Relaxed structures from a DFT study of interstitial Co in SiC (P63mc)

They can include metastable forms and reference structures, such as a clean host or a free molecule. Learned potentials proposed many of the starting structures, and made any amorphous part.

A periodic cell (C92CoSi92, charge +1, atomic moments summing to 1.9 μB), relaxed in r2SCAN:
185
Lattice="1.5389 7.9964 10.0772 10.7724 7.9964 0 -9.2335 10.6619 0" pbc="T T T"
Si -1.54 7.996 0.001
Si 1.538 7.997 0.001
Si 7.693 7.996 -0.001
Si -6.154 10.662 0
Si -3.078 10.66 0.002
Si 0 10.659 0.003
Si 3.077 10.66 0.001
Si -4.616 13.326 0.001
Si -1.54 13.324 0
C 1.547 2.66 1.894
C 0 5.342 1.894
C 3.15 5.372 1.853
C -4.626 8.006 1.887
C -1.542 7.999 1.891
C 1.542 7.998 1.891
C 4.627 8.007 1.887
C 7.696 7.992 1.89
C -6.158 10.66 1.89
C -3.08 10.661 1.889
C -0.001 10.66 1.89
C 3.077 10.662 1.889
C 6.155 10.665 1.89
C 9.224 10.656 1.893
C -4.614 13.327 1.891
C -1.541 13.322 1.887
C 1.535 13.324 1.886
C 4.603 13.326 1.885
C 7.623 13.369 1.852
C -3.063 15.994 1.887
C -0.001 15.977 1.884
C 3.082 15.978 1.885
C 1.539 18.574 1.851
Si -1.675 4.52 2.458
Si 1.675 4.521 2.459
Si -3.094 7.138 2.52
Si 0 7.123 2.527
Si 3.094 7.138 2.521
Si 6.157 7.107 2.521
Si -4.617 9.777 2.521
Si -1.54 9.777 2.522
Si 1.538 9.777 2.522
Si 4.616 9.779 2.521
Si 7.682 9.765 2.526
Si -6.145 12.431 2.527
Si -3.074 12.435 2.521
Si -0.002 12.437 2.519
Si 3.069 12.438 2.518
Si 6.122 12.438 2.519
Si -4.582 15.102 2.52
Si -1.534 15.094 2.518
Si 1.539 15.096 2.518
Si 4.616 15.098 2.519
Si -0.017 17.738 2.519
Si 3.095 17.739 2.52
Si 1.539 20.277 2.459
Co 0 3.554 3.35
C 1.571 4.46 4.433
C -0.001 7.123 4.418
C 3.083 7.111 4.413
C -4.618 9.772 4.415
C -1.543 9.776 4.416
C 1.538 9.776 4.416
C 4.615 9.774 4.415
C 7.681 9.765 4.418
C -6.144 12.43 4.417
C -3.077 12.438 4.415
C -0.001 12.437 4.413
C 3.075 12.438 4.413
C 6.15 12.441 4.412
C 9.201 12.455 4.432
C -4.611 15.105 4.411
C -1.538 15.101 4.413
C 1.538 15.1 4.412
C 4.615 15.103 4.414
C 7.689 15.107 4.413
C -3.078 17.768 4.415
C -0.001 17.761 4.412
C 3.077 17.762 4.412
C 1.538 20.397 4.434
Si -1.547 8.005 5.042
Si 1.545 8.005 5.041
Si 4.622 8 5.041
Si -3.08 10.663 5.04
Si -0.002 10.662 5.038
Si 3.076 10.664 5.038
Si 6.145 10.664 5.042
Si -4.608 13.327 5.04
Si -1.538 13.325 5.038
Si 1.536 13.325 5.037
Si 4.609 13.329 5.04
Si 7.675 13.338 5.046
Si -6.135 16.003 5.046
Si -3.072 15.992 5.039
Si 0 15.984 5.04
Si 3.075 15.985 5.041
Si 6.15 15.995 5.04
Si -1.541 18.648 5.043
Si 1.538 18.633 5.049
Si 4.618 18.648 5.043
Si -0.001 5.378 5.074
Si 9.191 10.636 5.077
Si 3.119 21.298 5.077
C 1.541 7.995 6.928
C -3.08 10.662 6.927
C -0.001 10.66 6.927
C 3.077 10.662 6.927
C 6.155 10.663 6.929
C -4.617 13.326 6.924
C -1.541 13.326 6.927
C 1.537 13.324 6.927
C 4.616 13.328 6.928
C 7.692 13.329 6.928
C 10.772 13.328 6.939
C -6.148 15.993 6.927
C -3.076 15.994 6.925
C -0.001 15.989 6.928
C 3.076 15.99 6.928
C 6.154 15.995 6.926
C 9.23 15.993 6.928
C -4.613 18.66 6.928
C -1.538 18.655 6.929
C 1.538 18.651 6.931
C 4.614 18.655 6.929
C -0.003 21.321 6.942
C 3.079 21.321 6.942
Si -0.002 8.884 7.554
Si 3.082 8.886 7.555
Si -1.541 11.549 7.554
Si 1.537 11.549 7.555
Si 4.615 11.55 7.556
Si 7.688 11.553 7.565
Si -3.081 14.218 7.551
Si -0.001 14.213 7.555
Si 3.074 14.214 7.556
Si 6.155 14.221 7.554
Si 9.228 14.22 7.563
Si -7.687 16.878 7.556
Si -4.611 16.884 7.56
Si -1.538 16.878 7.56
Si 1.537 16.874 7.563
Si 4.614 16.879 7.56
Si 7.692 16.884 7.559
Si -3.075 19.547 7.56
Si 0 19.538 7.566
Si 3.077 19.538 7.566
Si 6.154 19.546 7.558
Si 1.538 22.21 7.565
Si 4.623 22.213 7.563
C -3.09 14.222 9.44
C 6.167 14.223 9.442
C 3.08 24.864 9.441
C 3.077 8.883 9.453
C 1.538 11.549 9.454
C -1.541 11.551 9.452
C 4.617 11.552 9.454
C -0.003 14.214 9.453
C 3.079 14.215 9.454
C 9.235 14.217 9.454
C -4.617 16.884 9.453
C -1.539 16.88 9.454
C 1.538 16.878 9.456
C 4.616 16.88 9.454
C 7.696 16.883 9.453
C 10.773 16.878 9.452
C -3.077 19.547 9.455
C 0 19.543 9.456
C 3.077 19.543 9.456
C 6.155 19.546 9.453
C -1.541 22.213 9.456
C 1.537 22.208 9.453
C 4.616 22.21 9.452
Si 1.54 7.975 10.043
Si -1.558 13.337 10.043
Si 4.635 13.338 10.044
Si 0 10.661 10.068
Si 3.076 10.662 10.069
Si 1.538 13.325 10.068
Si 7.699 13.329 10.076
Si -3.081 15.996 10.074
Si 6.158 15.997 10.075
Si 7.692 18.658 10.076
Si 3.077 21.321 10.076
Si 6.151 21.322 10.073
Si 1.539 23.984 10.073
Si 4.62 23.984 10.074

A periodic cell (C92CoSi92, charge -1), relaxed in r2SCAN:
185
Lattice="1.5389 7.9964 10.0772 10.7724 7.9964 0 -9.2335 10.6619 0" pbc="T T T"
Si -1.531 2.662 -0.001
Si -0.003 5.334 0.004
Si 3.08 5.335 0.004
Si -4.616 7.994 0.004
Si 1.537 7.996 -0.001
Si 7.69 7.998 0.003
Si -3.075 10.662 0.004
Si -4.625 13.324 0.001
Si -0.004 15.99 0.003
Si 3.077 16.003 -0.001
Co -7.699 11.549 1.28
C 1.541 2.777 1.926
C -0.007 5.349 1.889
C 3.083 5.351 1.89
C -4.606 7.983 1.891
C -1.54 8.001 1.886
C 1.537 8.001 1.887
C 4.613 8.003 1.885
C 7.676 7.993 1.888
C -6.06 10.609 1.928
C -3.06 10.658 1.891
C 0.005 10.662 1.886
C 3.078 10.664 1.885
C 6.152 10.663 1.885
C 9.216 10.673 1.883
C -4.598 13.339 1.885
C -1.538 13.323 1.886
C 1.537 13.323 1.884
C 4.619 13.323 1.884
C 7.695 13.327 1.886
C -3.08 15.995 1.886
C -0.015 15.978 1.89
C 3.077 15.97 1.884
C 1.441 18.601 1.927
Si -1.538 4.447 2.515
Si 1.538 4.467 2.525
Si -3.075 7.103 2.517
Si -0.006 7.115 2.514
Si 3.079 7.116 2.515
Si 6.149 7.109 2.514
Si -4.597 9.761 2.526
Si -1.533 9.775 2.516
Si 1.54 9.776 2.514
Si 4.618 9.777 2.514
Si 7.691 9.77 2.514
Si -3.075 12.433 2.515
Si 0 12.438 2.515
Si 3.078 12.442 2.513
Si 6.158 12.438 2.515
Si -4.619 15.111 2.515
Si -1.545 15.097 2.516
Si 1.532 15.102 2.515
Si 4.622 15.102 2.515
Si -0.022 17.758 2.525
Si 10.734 9.794 2.55
Si -6.118 12.462 2.551
Si 3.076 17.726 2.551
C 1.537 4.46 4.421
C -0.004 7.112 4.406
C 3.077 7.113 4.407
C -4.602 9.765 4.424
C -1.535 9.774 4.411
C 1.54 9.776 4.406
C 4.617 9.776 4.406
C 7.694 9.771 4.412
C -6.153 12.442 4.434
C -3.08 12.436 4.414
C -0.001 12.44 4.41
C 3.077 12.443 4.405
C 6.156 12.44 4.41
C 9.234 12.438 4.413
C -4.621 15.105 4.412
C -1.544 15.1 4.412
C 1.536 15.107 4.413
C 4.617 15.107 4.413
C 7.697 15.101 4.412
C -3.082 17.768 4.407
C -0.016 17.76 4.422
C 3.077 17.765 4.434
C 1.534 20.437 4.433
Si -0.001 5.335 5.037
Si -1.539 7.997 5.034
Si 1.535 7.997 5.028
Si 4.617 7.996 5.029
Si -3.076 10.659 5.04
Si 0.001 10.662 5.033
Si 3.078 10.667 5.028
Si 6.157 10.662 5.032
Si 9.232 10.661 5.044
Si -4.617 13.329 5.044
Si -1.543 13.326 5.036
Si 1.538 13.331 5.033
Si 4.616 13.331 5.033
Si 7.696 13.327 5.036
Si -6.159 15.998 5.037
Si -3.081 15.992 5.033
Si -0.007 15.992 5.039
Si 3.077 15.993 5.044
Si 6.159 15.992 5.039
Si -1.544 18.654 5.037
Si 1.53 18.654 5.032
Si 4.623 18.655 5.033
Si 3.077 21.333 5.032
C 1.533 7.995 6.905
C -3.076 10.663 6.928
C 0 10.664 6.918
C 3.078 10.669 6.905
C 6.156 10.663 6.918
C -4.614 13.33 6.931
C -1.538 13.326 6.925
C 1.539 13.33 6.921
C 4.617 13.331 6.921
C 7.693 13.327 6.925
C 10.767 13.329 6.924
C -6.154 15.995 6.922
C -3.077 15.992 6.92
C -0.001 15.991 6.928
C 3.077 15.991 6.931
C 6.155 15.992 6.928
C 9.23 15.993 6.921
C -4.612 18.657 6.906
C -1.54 18.658 6.924
C 1.536 18.657 6.927
C 4.619 18.658 6.927
C -0.004 21.325 6.931
C 3.077 21.329 6.927
Si 0 8.886 7.549
Si 3.077 8.886 7.532
Si 1.539 11.551 7.549
Si 4.617 11.551 7.549
Si -1.537 11.55 7.558
Si 7.691 11.55 7.559
Si -3.076 14.218 7.558
Si 0 14.216 7.558
Si 3.078 14.214 7.558
Si 6.155 14.216 7.558
Si 9.232 14.217 7.557
Si -7.695 16.883 7.55
Si -4.617 16.883 7.551
Si -1.541 16.882 7.557
Si 1.537 16.882 7.558
Si 4.617 16.882 7.558
Si 7.695 16.882 7.558
Si -3.079 19.548 7.552
Si -0.002 19.546 7.558
Si 3.077 19.549 7.551
Si 6.157 19.548 7.558
Si 1.537 22.214 7.558
Si 4.616 22.216 7.558
C 3.079 8.887 9.341
C 1.528 11.564 9.439
C 4.628 11.564 9.439
C -4.611 16.867 9.441
C 10.755 16.886 9.439
C 3.078 19.547 9.448
C -3.062 19.551 9.442
C 3.071 24.863 9.44
C -1.537 11.549 9.451
C -3.075 14.213 9.451
C -0.002 14.219 9.451
C 3.077 14.216 9.453
C 6.157 14.22 9.451
C 9.231 14.217 9.451
C -1.541 16.882 9.451
C 1.538 16.881 9.453
C 4.614 16.882 9.452
C 7.69 16.883 9.451
C 0.003 19.545 9.452
C 6.155 19.547 9.452
C -1.541 22.212 9.452
C 1.536 22.21 9.451
C 4.617 22.215 9.452
Si 3.078 10.703 10.05
Si -1.538 13.325 10.076
Si 7.694 13.327 10.076
Si -0.004 15.995 10.076
Si 6.155 15.995 10.076
Si 12.276 15.974 10.05
Si -4.583 18.64 10.051
Si 1.54 18.659 10.075
Si 4.616 18.66 10.074
Si 7.697 18.66 10.074
Si -0.003 21.323 10.075
Si 3.078 21.326 10.073
Si 6.156 21.325 10.074

A periodic cell (C92CoSi92, atomic moments summing to 0.9 μB), relaxed in r2SCAN:
185
Lattice="1.5389 7.9964 10.0772 10.7724 7.9964 0 -9.2335 10.6619 0" pbc="T T T"
Si -0.004 5.337 0.001
Si 3.082 5.339 0.002
Si -4.612 7.991 0.002
Si -1.54 7.998 -0.001
Si -3.069 10.661 0.002
Co -7.727 11.523 1.357
C 1.535 2.774 1.897
C -0.003 5.342 1.889
C 3.088 5.35 1.889
C -4.607 7.988 1.89
C -1.538 7.999 1.886
C 1.539 8 1.886
C 4.616 8.003 1.885
C 7.68 7.997 1.885
C -6.056 10.606 1.906
C -3.055 10.661 1.889
C 0.007 10.662 1.886
C 3.08 10.663 1.885
C 6.153 10.664 1.885
C 9.212 10.676 1.887
C -4.604 13.335 1.887
C -1.537 13.324 1.886
C 1.539 13.323 1.885
C 4.621 13.323 1.885
C 7.695 13.33 1.886
C -3.076 15.995 1.886
C -0.007 15.98 1.888
C 3.079 15.968 1.888
C 1.433 18.61 1.856
Si -1.543 4.454 2.518
Si 1.548 4.479 2.526
Si -3.073 7.105 2.518
Si -0.002 7.114 2.515
Si 3.081 7.119 2.516
Si 6.149 7.11 2.516
Si -4.576 9.761 2.529
Si -1.527 9.774 2.517
Si 1.542 9.776 2.514
Si 4.617 9.777 2.514
Si 7.685 9.773 2.518
Si -3.068 12.435 2.521
Si 0.002 12.437 2.516
Si 3.08 12.439 2.514
Si 6.158 12.438 2.515
Si -4.613 15.114 2.519
Si -1.543 15.097 2.519
Si 1.533 15.096 2.519
Si 4.627 15.095 2.519
Si -0.03 17.753 2.522
Si 10.729 9.839 2.583
Si -6.108 12.462 2.569
Si 3.123 17.699 2.583
C 1.539 4.455 4.418
C -0.004 7.11 4.407
C 3.078 7.112 4.408
C -4.603 9.767 4.422
C -1.535 9.774 4.411
C 1.54 9.775 4.406
C 4.617 9.776 4.407
C 7.693 9.773 4.413
C -6.151 12.442 4.436
C -3.077 12.437 4.416
C 0.001 12.439 4.41
C 3.078 12.441 4.407
C 6.156 12.44 4.41
C 9.232 12.438 4.413
C -4.617 15.105 4.413
C -1.541 15.101 4.413
C 1.537 15.104 4.415
C 4.618 15.104 4.414
C 7.695 15.102 4.412
C -3.08 17.77 4.409
C -0.012 17.762 4.416
C 3.077 17.761 4.444
C 1.531 20.438 4.444
Si -0.003 5.335 5.035
Si -1.54 7.997 5.032
Si 1.535 7.997 5.026
Si 4.617 7.998 5.03
Si -3.072 10.66 5.042
Si 0.001 10.663 5.031
Si 3.078 10.665 5.028
Si 6.154 10.663 5.033
Si -4.609 13.332 5.049
Si -1.538 13.326 5.038
Si 1.539 13.327 5.035
Si 4.617 13.327 5.035
Si 7.693 13.328 5.037
Si -6.154 15.998 5.035
Si -3.077 15.994 5.035
Si -0.005 15.99 5.04
Si 6.159 15.99 5.041
Si -1.543 18.656 5.037
Si 1.528 18.651 5.042
Si 4.627 18.653 5.044
Si 3.078 21.335 5.043
Si 9.222 10.667 5.052
Si 3.077 15.98 5.053
C 1.532 7.993 6.908
C -3.075 10.663 6.928
C -0.001 10.664 6.915
C 3.077 10.666 6.911
C 6.156 10.663 6.919
C -4.612 13.329 6.932
C -1.537 13.327 6.926
C 1.538 13.329 6.922
C 4.617 13.329 6.922
C 7.693 13.328 6.926
C 10.767 13.326 6.92
C -6.153 15.992 6.918
C -3.076 15.992 6.922
C -0.001 15.992 6.928
C 3.077 15.988 6.934
C 6.155 15.992 6.928
C 9.228 15.992 6.918
C -4.614 18.657 6.913
C -1.539 18.658 6.924
C 1.536 18.656 6.929
C 4.62 18.657 6.93
C -0.005 21.325 6.934
C 3.078 21.327 6.93
Si -0.008 8.889 7.537
Si 3.075 8.884 7.528
Si 1.535 11.551 7.545
Si 4.619 11.552 7.545
Si -7.695 16.874 7.539
Si -4.616 16.879 7.547
Si -3.076 19.55 7.547
Si -1.537 11.551 7.557
Si 7.691 11.552 7.56
Si -3.074 14.217 7.56
Si 0 14.216 7.558
Si 3.078 14.212 7.56
Si 6.155 14.216 7.558
Si 9.232 14.217 7.554
Si -1.54 16.882 7.557
Si 1.537 16.879 7.56
Si 4.617 16.88 7.56
Si 7.693 16.882 7.556
Si -0.002 19.546 7.559
Si 3.078 19.547 7.555
Si 6.159 19.548 7.56
Si 1.536 22.213 7.558
Si 4.619 22.214 7.558
C 3.067 8.883 9.368
C 1.525 11.562 9.437
C 4.631 11.563 9.438
C -4.612 16.865 9.44
C 7.689 16.883 9.45
C 10.746 16.89 9.426
C 3.079 19.547 9.448
C -3.062 19.553 9.44
C 3.072 24.852 9.428
C -1.538 11.551 9.451
C -3.074 14.214 9.452
C -0.001 14.219 9.451
C 3.078 14.215 9.454
C 6.157 14.22 9.451
C 9.232 14.217 9.45
C -1.539 16.882 9.452
C 1.538 16.881 9.453
C 4.615 16.882 9.452
C 0.004 19.545 9.452
C 6.156 19.547 9.452
C -1.541 22.213 9.453
C 1.536 22.207 9.451
C 4.618 22.213 9.452
Si 3.079 10.716 10.032
Si 12.248 15.957 10.005
Si -4.571 18.633 10.037
Si 0 10.661 10.072
Si -1.537 13.327 10.076
Si 7.694 13.328 10.076
Si 3.077 15.994 10.076
Si 6.154 15.996 10.075
Si 9.223 15.994 10.074
Si 1.542 18.658 10.076
Si 4.617 18.659 10.074
Si 7.695 18.659 10.075
Si -3.08 21.323 10.075
Si -0.002 21.321 10.075
Si 3.078 21.323 10.074
Si 6.158 21.324 10.075
Si 1.533 23.98 10.075
Si 4.616 23.991 10.073

A periodic cell (C92CoSi92, charge +2, atomic moments summing to 1 μB), relaxed in r2SCAN:
185
Lattice="1.5389 7.9964 10.0772 10.7724 7.9964 0 -9.2335 10.6619 0" pbc="T T T"
Si -3.085 5.335 -0.001
Si -0.001 5.332 0.002
Si 3.076 5.331 0.003
Si -4.619 7.996 0.004
Si -1.543 7.991 0.005
Si 1.535 7.991 0.008
Si 4.613 7.991 0.003
Si -3.081 10.656 0.006
Si -0.005 10.653 0.007
Si 3.072 10.654 0.006
Si 6.147 10.657 -0.001
Si -1.533 13.324 0
Si 1.536 13.317 0.001
Si 4.617 13.318 0.002
C 1.539 2.635 1.926
C 0 5.321 1.893
C 3.076 5.32 1.895
C -4.629 8.002 1.895
C -1.545 7.991 1.893
C 1.535 7.99 1.895
C 4.611 7.992 1.892
C 7.688 7.999 1.889
C -6.184 10.678 1.929
C -3.088 10.662 1.897
C -0.007 10.654 1.894
C 3.07 10.654 1.893
C 6.136 10.659 1.888
C 9.153 10.704 1.851
C -1.522 13.326 1.889
C 1.537 13.308 1.889
C 4.616 13.31 1.89
C 7.679 13.336 1.889
C -4.53 13.376 1.852
C 3.073 15.901 1.853
C -3.066 16.004 1.886
C -0.001 15.986 1.889
C 1.513 18.643 1.88
Si 10.603 9.832 2.443
Si 3.043 17.592 2.447
Si -1.559 4.473 2.519
Si 1.537 4.452 2.548
Si -3.083 7.111 2.524
Si -0.003 7.107 2.524
Si 3.073 7.107 2.524
Si 6.152 7.112 2.522
Si -1.54 9.765 2.526
Si 1.533 9.767 2.525
Si 4.604 9.768 2.524
Si 7.652 9.769 2.519
Si -3.035 12.436 2.526
Si 0.004 12.426 2.525
Si 3.076 12.426 2.526
Si 6.151 12.432 2.524
Si -5.98 12.54 2.48
Si -4.595 15.14 2.525
Si -1.538 15.101 2.524
Si 1.515 15.066 2.521
Si 4.632 15.07 2.523
Si -0.027 17.754 2.529
Si -4.611 9.766 2.552
Co 3.093 19.554 3.257
C 1.542 4.455 4.428
C 0 7.108 4.416
C 3.077 7.109 4.418
C -4.604 9.766 4.431
C -1.535 9.771 4.418
C 1.539 9.772 4.419
C 4.617 9.772 4.418
C 7.697 9.771 4.412
C -3.068 12.439 4.416
C 0.004 12.438 4.419
C 3.078 12.436 4.42
C 6.155 12.437 4.418
C 9.238 12.434 4.41
C -6.121 12.457 4.434
C -4.61 15.11 4.416
C -1.541 15.102 4.417
C 1.538 15.107 4.414
C 4.616 15.107 4.415
C 7.697 15.1 4.416
C -3.082 17.771 4.417
C -0.016 17.761 4.42
C 3.074 17.793 4.407
C 1.559 20.419 4.403
Si -0.005 5.34 5.046
Si -1.538 7.995 5.042
Si 1.538 7.997 5.041
Si 4.613 7.998 5.043
Si -3.063 10.662 5.049
Si 0.003 10.661 5.043
Si 3.077 10.658 5.042
Si 6.151 10.663 5.044
Si 9.219 10.669 5.037
Si -1.53 13.329 5.045
Si 1.542 13.321 5.045
Si 4.614 13.321 5.045
Si 7.691 13.326 5.042
Si -6.145 16.004 5.048
Si -3.072 15.999 5.046
Si -0.008 15.982 5.048
Si 3.078 15.973 5.042
Si -1.553 18.657 5.047
Si -4.582 13.345 5.056
Si 6.163 15.981 5.05
Si 1.486 18.627 5.09
Si 4.67 18.646 5.088
Si 3.096 21.374 5.085
C 1.537 7.996 6.929
C -3.079 10.66 6.931
C 0 10.664 6.932
C 3.078 10.662 6.932
C 6.158 10.659 6.932
C -4.611 13.326 6.933
C -1.54 13.328 6.93
C 1.539 13.328 6.932
C 4.618 13.326 6.932
C 7.699 13.326 6.926
C 10.772 13.326 6.928
C -6.153 15.992 6.934
C -3.08 15.995 6.934
C -0.004 15.989 6.933
C 3.076 15.999 6.923
C 6.155 15.988 6.933
C 9.233 15.992 6.928
C -4.619 18.659 6.932
C -1.543 18.657 6.934
C 1.533 18.653 6.949
C 4.617 18.656 6.947
C 0.011 21.316 6.917
C 3.08 21.321 6.943
Si 7.7 11.552 7.548
Si -0.004 8.885 7.553
Si 3.074 8.885 7.552
Si 1.54 11.55 7.559
Si 4.616 11.549 7.559
Si -1.543 11.553 7.555
Si -3.074 14.22 7.565
Si -0.002 14.212 7.564
Si 3.078 14.211 7.56
Si 6.159 14.211 7.562
Si 9.234 14.218 7.559
Si -7.696 16.882 7.554
Si -4.615 16.886 7.562
Si -1.542 16.879 7.566
Si 1.532 16.871 7.572
Si 4.62 16.872 7.57
Si 7.696 16.878 7.562
Si -3.083 19.544 7.561
Si -0.01 19.545 7.57
Si 3.075 19.543 7.573
Si 6.163 19.547 7.57
Si 1.538 22.217 7.564
Si 4.625 22.211 7.562
C -1.555 11.556 9.444
C -1.523 22.216 9.439
C 4.616 22.196 9.447
C 3.067 8.881 9.453
C 1.539 11.547 9.464
C 4.616 11.545 9.463
C -3.085 14.218 9.458
C -0.003 14.211 9.457
C 3.077 14.213 9.455
C 6.156 14.209 9.456
C 9.236 14.217 9.452
C -4.622 16.885 9.466
C -1.543 16.879 9.46
C 1.535 16.874 9.46
C 4.612 16.874 9.459
C 7.689 16.878 9.455
C 10.765 16.884 9.45
C -3.085 19.545 9.466
C -0.005 19.544 9.46
C 3.072 19.539 9.459
C 6.149 19.541 9.458
C 1.541 22.208 9.454
C 3.075 24.872 9.451
Si -0.023 10.672 10.04
Si -3.056 21.334 10.043
Si 4.612 23.966 10.043
Si 1.527 7.991 10.054
Si 3.077 10.646 10.068
Si 7.7 13.33 10.073
Si 9.227 15.992 10.075
Si -4.635 18.667 10.07
Si 1.535 23.985 10.075

A periodic cell (C48CoSi48, charge +1, atomic moments summing to 1.9 μB), relaxed in r2SCAN:
97
Lattice="0 0 10.0772 9.2335 5.3309 0 0 10.6619 0" pbc="T T T"
Si 1.56 2.65 0.028
Si 4.62 2.666 0.019
Si 3.085 5.323 0.019
Si 6.152 5.324 0.019
Si 1.541 7.997 0.019
Si 4.6 7.981 0.028
Si 0.008 10.654 0.019
Si 3.076 10.655 0.02
Si 7.697 13.342 0.026
Si 0.043 5.35 0.051
Si 7.698 7.943 0.051
Si 6.118 10.679 0.051
C 1.545 2.658 1.91
C 0.004 5.326 1.917
C 3.08 5.323 1.903
C 6.154 5.327 1.903
C 1.538 7.994 1.903
C 4.613 7.989 1.911
C 7.696 7.989 1.917
C 0.004 10.658 1.903
C 3.079 10.653 1.903
C 6.155 10.657 1.917
C 4.621 13.325 1.903
C 7.696 13.328 1.91
Si 0.005 1.767 2.538
Si 1.546 4.435 2.538
Si 4.617 4.437 2.537
Si 7.695 4.447 2.53
Si 0.001 7.108 2.537
Si 3.069 7.098 2.531
Si 6.151 7.098 2.538
Si 1.539 9.768 2.537
Si 4.611 9.766 2.539
Si 7.695 9.768 2.538
Si 3.087 12.429 2.531
Si 6.155 12.439 2.537
C 0.006 1.774 4.431
C 1.542 4.434 4.431
C 4.618 4.438 4.431
C 7.696 4.452 4.419
C 3.067 7.096 4.42
C 6.152 7.105 4.431
C 1.54 9.769 4.432
C 4.617 9.764 4.431
C 7.696 9.769 4.429
C 3.091 12.428 4.42
C 6.16 12.438 4.43
C 9.232 12.438 4.43
Si 1.558 2.651 5.024
Si 0 5.326 5.043
Si 4.601 7.982 5.024
Si 7.697 7.995 5.044
Si 0.004 10.661 5.05
Si 6.16 10.657 5.043
Si 4.622 13.323 5.05
Si 7.697 13.344 5.022
Si 3.079 5.324 5.05
Si 6.156 5.33 5.05
Si 1.537 7.992 5.05
Si 3.082 10.654 5.051
C 0.007 0.007 6.94
C 1.609 2.622 6.908
C 0.01 5.331 6.941
C 3.072 5.316 6.94
C 6.152 5.339 6.94
C 1.528 7.99 6.941
C 4.55 7.952 6.908
C 7.696 7.984 6.942
C 3.087 10.647 6.94
C 6.151 10.662 6.941
C 4.631 13.322 6.94
C 7.697 13.404 6.907
Si 0.133 3.475 7.517
Si 6.027 8.803 7.515
Si 7.698 11.701 7.513
Si 3.107 3.547 7.572
Si 6.147 3.575 7.572
Si 1.546 6.218 7.579
Si 4.604 6.193 7.573
Si 7.698 6.211 7.579
Si 0.014 8.906 7.572
Si 3.054 8.878 7.573
Si 1.557 11.525 7.572
Si 4.616 11.548 7.579
Co 7.691 9.773 8.383
C 0.032 3.533 9.491
C 3.083 3.549 9.464
C 1.555 6.222 9.47
C 4.619 6.214 9.465
C 7.698 6.2 9.47
C 0.004 8.883 9.464
C 3.079 8.881 9.465
C 6.131 8.862 9.492
C 1.544 11.545 9.464
C 4.608 11.553 9.47
C 7.701 11.577 9.492
C 6.159 14.214 9.464

A periodic cell (C48CoSi48, charge +2, atomic moments summing to 1 μB), relaxed in r2SCAN:
97
Lattice="0 0 10.0772 9.2335 5.3309 0 0 10.6619 0" pbc="T T T"
Co 1.339 11.417 1.45
C 9.067 5.27 1.823
C 1.554 2.721 1.876
C 4.633 2.677 1.883
C 0.002 5.327 1.886
C 3.084 5.333 1.881
C 6.134 5.343 1.879
C 1.541 7.959 1.883
C 4.612 8.001 1.885
C 7.659 8.019 1.882
C 3.145 10.654 1.878
C 6.159 10.668 1.88
C 7.693 13.308 1.88
Si 4.61 4.449 2.525
Si 7.612 4.398 2.543
Si 1.554 4.483 2.531
Si 3.099 7.089 2.528
Si 6.144 7.108 2.529
Si 4.665 9.763 2.533
Si 7.691 9.8 2.527
Si 6.159 12.433 2.525
Si 9.228 12.431 2.53
Si 9.173 7.289 2.623
Si 1.69 9.626 2.629
Si 3.154 12.479 2.58
C 3.08 1.78 4.434
C 1.542 4.448 4.412
C 4.614 4.442 4.411
C 7.686 4.439 4.417
C -0.001 7.108 4.415
C 3.081 7.106 4.414
C 6.154 7.109 4.415
C 4.623 9.774 4.413
C 7.695 9.779 4.414
C 6.153 12.439 4.411
C 9.225 7.125 4.45
C 1.55 9.759 4.451
Si 3.083 5.332 5.045
Si 6.146 5.333 5.04
Si 9.224 5.327 5.036
Si 4.617 7.994 5.044
Si 6.159 10.667 5.045
Si 9.232 10.665 5.044
Si 7.691 13.32 5.041
Si 1.545 2.682 5.057
Si 4.628 2.673 5.051
Si 1.541 7.968 5.061
Si 7.671 8.014 5.059
Si 3.096 10.662 5.059
C 0 0.001 6.925
C 1.541 2.672 6.933
C 4.621 2.669 6.927
C 0.002 5.332 6.925
C 3.079 5.334 6.926
C 6.149 5.331 6.918
C 1.542 7.988 6.93
C 4.618 7.999 6.926
C 7.688 8.005 6.929
C 3.085 10.662 6.933
C 6.159 10.663 6.925
C 7.69 13.323 6.918
Si 1.55 0.895 7.531
Si 3.089 3.562 7.549
Si 7.676 6.228 7.528
Si 3.081 8.877 7.549
Si 9.227 8.893 7.549
Si 4.63 11.557 7.548
Si 9.231 14.198 7.529
Si 6.159 3.557 7.552
Si 1.541 6.213 7.559
Si 4.616 6.223 7.553
Si 6.151 8.891 7.558
Si 7.697 11.55 7.554
C 1.546 0.895 9.428
C 3.094 3.567 9.442
C 6.157 3.556 9.448
C 4.615 6.223 9.448
C 7.661 6.233 9.419
C 3.082 8.872 9.444
C 9.222 8.897 9.443
C 4.637 11.56 9.441
C 7.697 11.55 9.448
C 9.228 14.184 9.421
C 1.541 6.218 9.453
C 6.154 8.889 9.453
Si 9.16 5.291 9.913
Si 1.54 2.739 10.02
Si 3.146 10.629 10.019
Si 4.621 2.67 10.069
Si 3.082 5.342 10.07
Si 6.14 5.329 10.064
Si 1.54 7.992 10.063
Si 4.624 7.991 10.072
Si 7.69 8.002 10.063
Si 6.168 10.662 10.069
Si 9.231 10.673 10.073
Si 7.684 13.318 10.065
